Relaxed surfaces of LiNbN2 (R-3m)

Miller indices refer to the conventional cell with roughly a = 3.0 Å, c = 15.2 Å. A slab's termination, or an adsorbate's site, needn't be the most stable one. Unless it was free, the lattice is the bulk crystal's, which may come from another functional.

A (0001) slab (6 Li, 12 N and 6 Nb atoms), relaxed in r2SCAN with the first 10 atoms held:
24
Lattice="3.0863 0 0 0 5.3456 0 0 0 29.9172" pbc="T T F"
Li 0 1.782 12.436
Li 1.543 4.455 12.436
N 1.543 0.891 13.855
N 0 3.564 13.855
Nb 0 0 14.959
Nb 1.543 2.673 14.959
N 0 1.782 16.062
N 1.543 4.455 16.062
Li 1.543 0.891 17.481
Li 0 3.564 17.481
Li 0 0.077 7.79
N 1.543 4.488 8.735
N 0 1.731 8.798
Nb 0 3.42 9.66
Nb 1.543 0.845 10.103
N 1.543 2.671 10.941
N 0 0.019 11.071
N 0 5.326 18.846
N 1.543 2.674 18.977
Nb 1.543 4.501 19.814
Nb 0 1.925 20.258
N 0 3.614 21.12
N 1.543 0.858 21.182
Li 0 5.269 22.127

A (0001) slab (3 Li, 6 N and 3 Nb atoms), relaxed in r2SCAN with the first 4 atoms held:
12
Lattice="3.0863 0 0 -1.5432 2.6728 0 0 0 28.4976" pbc="T T F"
Li 0 1.782 12.436
N 1.543 0.891 13.855
Nb 0 0 14.959
N 0 1.782 16.062
Li 0 0 7.674
N 0 1.782 8.623
Nb 1.543 0.891 9.869
N 0 0 10.937
Li 1.543 0.891 17.583
N 0 0 18.865
Nb 0 1.782 20.068
N 1.543 0.891 21.015

A (10-14) slab (7 Li, 14 N and 7 Nb atoms), relaxed in r2SCAN with the first 12 atoms held:
28
Lattice="3.0863 0 0 0 6.1774 0 0 0 28.0616" pbc="T T F"
N 0 0.132 11.756
Nb 1.543 1.547 11.848
Li 1.543 4.635 11.848
N 0 2.962 11.939
N 1.543 1.674 13.94
Li 0 0 14.031
Nb 0 3.089 14.031
N 1.543 4.504 14.122
N 0 3.215 16.123
Li 1.543 1.542 16.214
Nb 1.543 4.631 16.214
N 0 6.046 16.305
Li 1.543 1.628 7.445
N 0 3.288 7.375
Nb 1.543 4.5 7.63
N 0 6.073 7.59
Nb 0 0.135 9.539
N 1.543 4.732 9.547
N 1.543 1.451 9.716
Li 0 3.182 9.756
Li 0 2.996 18.306
N 1.543 4.726 18.346
N 1.543 1.446 18.515
Nb 0 6.042 18.523
Nb 1.543 1.678 20.432
N 0 0.105 20.471
Li 1.543 4.549 20.617
N 0 2.89 20.687

A (10-17) slab (14 Li, 28 N and 14 Nb atoms), relaxed in r2SCAN with the first 22 atoms held:
56
Lattice="6.1726 0 0 -1.5432 8.0221 0 0 0 26.548" pbc="T T F"
N 1.543 2.57 11.296
N 4.629 2.57 11.296
Nb 0 1.184 11.593
Nb 3.086 1.184 11.593
N 0 7.819 11.89
N 3.086 7.819 11.89
Li 1.543 6.234 12.433
Li 4.629 6.234 12.433
N 0 4.648 12.977
N 3.086 4.648 12.977
Nb 1.543 3.262 13.274
Nb 4.629 3.262 13.274
N 0 1.875 13.571
N 3.086 1.875 13.571
Li 1.543 0.29 14.115
Li 4.629 0.29 14.115
N 1.543 6.726 14.658
N 4.629 6.726 14.658
Nb 0 5.34 14.955
Nb 3.086 5.34 14.955
N 1.543 3.953 15.252
N 4.629 3.953 15.252
Li 4.621 7.627 7.462
N -0.057 6.394 7.967
N 3.132 6.387 7.967
Nb 1.554 4.939 8.432
Nb 4.638 4.911 8.495
N 0.022 3.679 8.564
N 3.069 3.68 8.585
Li 1.557 2.244 9.143
Li 4.607 2.2 9.151
N -0.002 0.513 9.504
N 3.089 0.526 9.59
Nb 0.01 7.226 9.737
Nb 3.065 7.221 9.746
N 1.548 5.724 10.192
N 4.638 5.7 10.242
Li 0.012 4.204 10.847
Li 3.081 4.207 10.849
Li -0.012 2.319 15.701
Li 3.092 2.316 15.699
N 1.534 0.823 16.306
N 4.625 0.799 16.356
Nb 1.565 7.324 16.802
Nb 4.62 7.32 16.811
N 0.002 6.01 17.044
N 3.083 5.997 16.958
Li 1.566 4.323 17.397
Li 4.616 4.28 17.405
N -0.022 2.845 17.984
N 3.104 2.843 17.963
Nb 1.535 1.612 18.053
Nb 4.619 1.584 18.116
N 0.057 0.13 18.581
N 3.041 0.137 18.581
Li 0.009 6.918 19.086
